Relaxed structures from a DFT study of CH2CN adsorbed on Co(0001)

They can include metastable forms and reference structures, such as a clean host or a free molecule. Learned potentials proposed many of the starting structures, and made any amorphous part.

A slab (C2Co64H2N, net moment 103.1 μB), relaxed in rev-vdW-DF2 with the first 32 atoms held:
69
Lattice="9.913 0 0 -4.9565 8.5849 0 0 0 22.5" pbc="T T F"
Co 0 1.431 6
Co 2.478 1.431 6
Co 4.957 1.431 6
Co 7.435 1.431 6
Co -1.239 3.577 6
Co 1.239 3.577 6
Co 3.717 3.577 6
Co 6.196 3.577 6
Co -2.478 5.723 6
Co 0 5.723 6
Co 2.478 5.723 6
Co 4.957 5.723 6
Co -3.717 7.87 6
Co -1.239 7.87 6
Co 1.239 7.87 6
Co 3.717 7.87 6
Co 1.239 0.715 8.001
Co 3.717 0.715 8.001
Co 6.196 0.715 8.001
Co 8.674 0.715 8.001
Co 0 2.862 8.001
Co 2.478 2.862 8.001
Co 4.957 2.862 8.001
Co 7.435 2.862 8.001
Co -1.239 5.008 8.001
Co 1.239 5.008 8.001
Co 3.717 5.008 8.001
Co 6.196 5.008 8.001
Co -2.478 7.154 8.001
Co 0 7.154 8.001
Co 2.478 7.154 8.001
Co 4.957 7.154 8.001
Co 2.487 1.42 10.034
Co 4.962 1.424 10.039
Co 7.436 1.42 10.033
Co 3.725 3.575 10.028
Co 6.202 3.575 10.028
Co -2.478 5.725 10.021
Co 0.004 5.723 10.05
Co 2.489 5.723 10.018
Co 4.962 5.722 10.03
Co -3.716 7.874 10.034
Co -1.219 7.851 10.048
Co 1.228 7.85 10.046
Co 3.726 7.874 10.032
Co 0.006 1.444 10.053
Co -1.227 3.567 10.06
Co 1.239 3.566 10.062
Co 2.511 7.171 11.95
Co 1.242 0.728 11.978
Co 3.723 0.703 11.977
Co 6.197 0.701 11.976
Co 8.679 0.729 11.975
Co 2.522 2.834 11.971
Co 7.399 2.833 11.968
Co 4.961 2.858 11.972
Co -1.333 5.003 12.009
Co 1.334 5.005 12.001
Co 3.729 5.004 11.964
Co 6.19 5.005 11.964
Co -2.504 7.173 11.952
Co 4.96 7.155 11.975
Co 0.006 2.874 12.103
Co 0.007 7.161 12.104
N 0.006 4.321 13.371
C -0.019 5.619 13.447
C 0.014 6.863 14.133
H 0.943 7.138 14.642
H -0.902 7.192 14.635

A slab (C2Co64H2N, net moment 103.2 μB), relaxed in rev-vdW-DF2 with the first 32 atoms held:
69
Lattice="9.913 0 0 -4.9565 8.5849 0 0 0 22.5" pbc="T T F"
Co 0 1.431 6
Co 2.478 1.431 6
Co 4.957 1.431 6
Co 7.435 1.431 6
Co -1.239 3.577 6
Co 1.239 3.577 6
Co 3.717 3.577 6
Co 6.196 3.577 6
Co -2.478 5.723 6
Co 0 5.723 6
Co 2.478 5.723 6
Co 4.957 5.723 6
Co -3.717 7.87 6
Co -1.239 7.87 6
Co 1.239 7.87 6
Co 3.717 7.87 6
Co 1.239 0.715 8.001
Co 3.717 0.715 8.001
Co 6.196 0.715 8.001
Co 8.674 0.715 8.001
Co 0 2.862 8.001
Co 2.478 2.862 8.001
Co 4.957 2.862 8.001
Co 7.435 2.862 8.001
Co -1.239 5.008 8.001
Co 1.239 5.008 8.001
Co 3.717 5.008 8.001
Co 6.196 5.008 8.001
Co -2.478 7.154 8.001
Co 0 7.154 8.001
Co 2.478 7.154 8.001
Co 4.957 7.154 8.001
Co 0 1.427 10.038
Co 2.479 1.43 10.027
Co 7.423 1.417 10.049
Co -1.238 3.568 10.036
Co 1.244 3.572 10.031
Co 3.725 3.574 10.029
Co 6.209 3.581 10.031
Co 0.009 5.71 10.02
Co 2.485 5.719 10.029
Co 4.968 5.722 10.035
Co -1.235 7.863 10.04
Co 3.734 7.869 10.031
Co 4.973 1.42 10.051
Co -2.466 5.738 10.056
Co -3.696 7.863 10.056
Co 1.245 7.878 10.059
Co 1.208 0.735 11.97
Co 8.671 0.708 11.977
Co 3.69 0.79 11.991
Co 0.006 2.863 11.976
Co 2.484 2.868 11.966
Co 4.96 2.9 11.955
Co 7.429 2.858 11.977
Co -1.234 4.968 11.964
Co 1.254 5 11.967
Co 3.729 5.01 11.973
Co 6.21 5.02 11.973
Co 0.057 7.076 12.008
Co 2.518 7.131 11.958
Co 4.974 7.151 11.975
Co 6.213 0.739 12.119
Co -2.47 7.16 12.092
N -1.203 7.917 13.349
C -0.017 8.437 13.465
C 5.956 0.568 14.15
H 1.806 8.576 14.612
H 5.668 1.474 14.691
